Relaxed crystal structures

Cs13Nb2In6As10 (P-1), relaxed in r2SCAN+rVV10:
{"group": "P-1", "cell": {"a": 9.609, "b": 9.543, "c": 13.946, "alpha": 84.17, "beta": 81.87, "gamma": 65.58}, "sites": [["Cs", "1a", 0, 0, 0], ["Cs", "2i", 0.0081, 0.6287, 0.6419], ["Cs", "2i", 0.1949, 0.5749, 0.9152], ["Cs", "2i", 0.2363, 0.1875, 0.5875], ["Cs", "2i", 0.3456, 0.0788, 0.8845], ["Cs", "2i", 0.4099, 0.3503, 0.1683], ["Cs", "2i", 0.4229, 0.7298, 0.5742], ["Nb", "2i", 0.129, 0.7601, 0.2262], ["In", "2i", 0.1204, 0.9491, 0.4134], ["In", "2i", 0.2269, 0.0666, 0.1715], ["In", "2i", 0.4798, 0.6957, 0.2935], ["As", "2i", 0.0053, 0.6285, 0.1587], ["As", "2i", 0.0492, 0.9605, 0.7448], ["As", "2i", 0.2224, 0.6335, 0.3859], ["As", "2i", 0.3788, 0.0157, 0.3409], ["As", "2i", 0.3584, 0.7568, 0.1113]]}

BiCoO(AsO4) (P-1), relaxed in r2SCAN+rVV10:
{"group": "P-1", "cell": {"a": 5.208, "b": 6.805, "c": 6.803, "alpha": 109.79, "beta": 108.91, "gamma": 95.88}, "sites": [["Bi", "2i", 0.0796, 0.2604, 0.02], ["Co", "2i", 0.3326, 0.8707, 0.7291], ["As", "2i", 0.3477, 0.317, 0.6122], ["O", "2i", 0.0839, 0.281, 0.369], ["O", "2i", 0.2268, 0.1547, 0.7219], ["O", "2i", 0.2713, 1.0067, 0.0477], ["O", "2i", 0.3606, 0.7453, 0.4209], ["O", "2i", 0.4285, 0.5795, 0.7937]]}

BiCoO(AsO4) (P-1), relaxed in r2SCANh:
{"group": "P-1", "cell": {"a": 5.232, "b": 6.845, "c": 6.847, "alpha": 109.94, "beta": 108.5, "gamma": 96.29}, "sites": [["Bi", "2i", 0.0877, 0.26, 0.0267], ["Co", "2i", 0.3329, 0.8736, 0.7287], ["As", "2i", 0.3466, 0.3156, 0.6108], ["O", "2i", 0.0846, 0.2766, 0.3701], ["O", "2i", 0.2305, 0.1592, 0.7254], ["O", "2i", 0.2701, 0.0067, 0.0461], ["O", "2i", 0.3668, 0.746, 0.4253], ["O", "2i", 0.4292, 0.5775, 0.7874]]}

MnPtAsO6 (P-31c), relaxed in r2SCAN+rVV10:
{"group": "P-31c", "cell": {"a": 4.946, "c": 8.568}, "sites": [["Mn", "2b", 0, 0, 0], ["Pt", "2c", "1/3", "2/3", 0.25], ["As", "2d", "2/3", "1/3", 0.25], ["O", "12i", 0.0226, 0.3576, 0.6302]]}

KFeAs2O7 (P-1), relaxed in r2SCAN+rVV10:
{"group": "P-1", "cell": {"a": 7.62, "b": 8.323, "c": 10.025, "alpha": 89.26, "beta": 89.53, "gamma": 73.99}, "sites": [["K", "2i", 0.1578, 0.46, 0.1768], ["K", "2i", 0.1841, 0.9431, 0.319], ["Fe", "2i", 0.233, 0.7337, 0.9098], ["Fe", "2i", 0.2306, 0.2257, 0.5982], ["As", "2i", 0.1274, 0.6639, 0.6042], ["As", "2i", 0.1583, 0.1429, 0.9261], ["As", "2i", 0.4388, 0.3237, 0.8528], ["As", "2i", 0.4526, 0.7956, 0.6339], ["O", "2i", -0.0032, 0.7095, 0.9921], ["O", "2i", -0.0033, 0.2164, 0.5159], ["O", "2i", 0.0798, 0.7798, 0.7432], ["O", "2i", 0.1104, 0.1685, 0.7638], ["O", "2i", 0.1042, 0.4723, 0.6215], ["O", "2i", 0.1888, 0.9531, 0.9923], ["O", "2i", 0.2693, 0.4974, 0.8717], ["O", "2i", 0.3327, 0.9779, 0.569], ["O", "2i", 0.328, 0.2622, 0.415], ["O", "2i", 0.3562, 0.6463, 0.5618], ["O", "2i", 0.361, 0.6615, 0.0927], ["O", "2i", 0.3712, 0.1793, 0.9567], ["O", "2i", 0.4452, 0.766, 0.7998], ["O", "2i", 0.4524, 0.2444, 0.6984]]}

Ba2Cr3As2O2 (I4/mmm), relaxed in r2SCAN+rVV10:
{"group": "I4/mmm", "cell": {"a": 4.075, "c": 20.439}, "sites": [["Ba", "4e", 0, 0, 0.4106], ["Cr", "2a", 0, 0, 0], ["Cr", "4d", 0, 0.5, 0.25], ["As", "4e", 0, 0, 0.1762], ["O", "4c", 0, 0.5, 0]]}
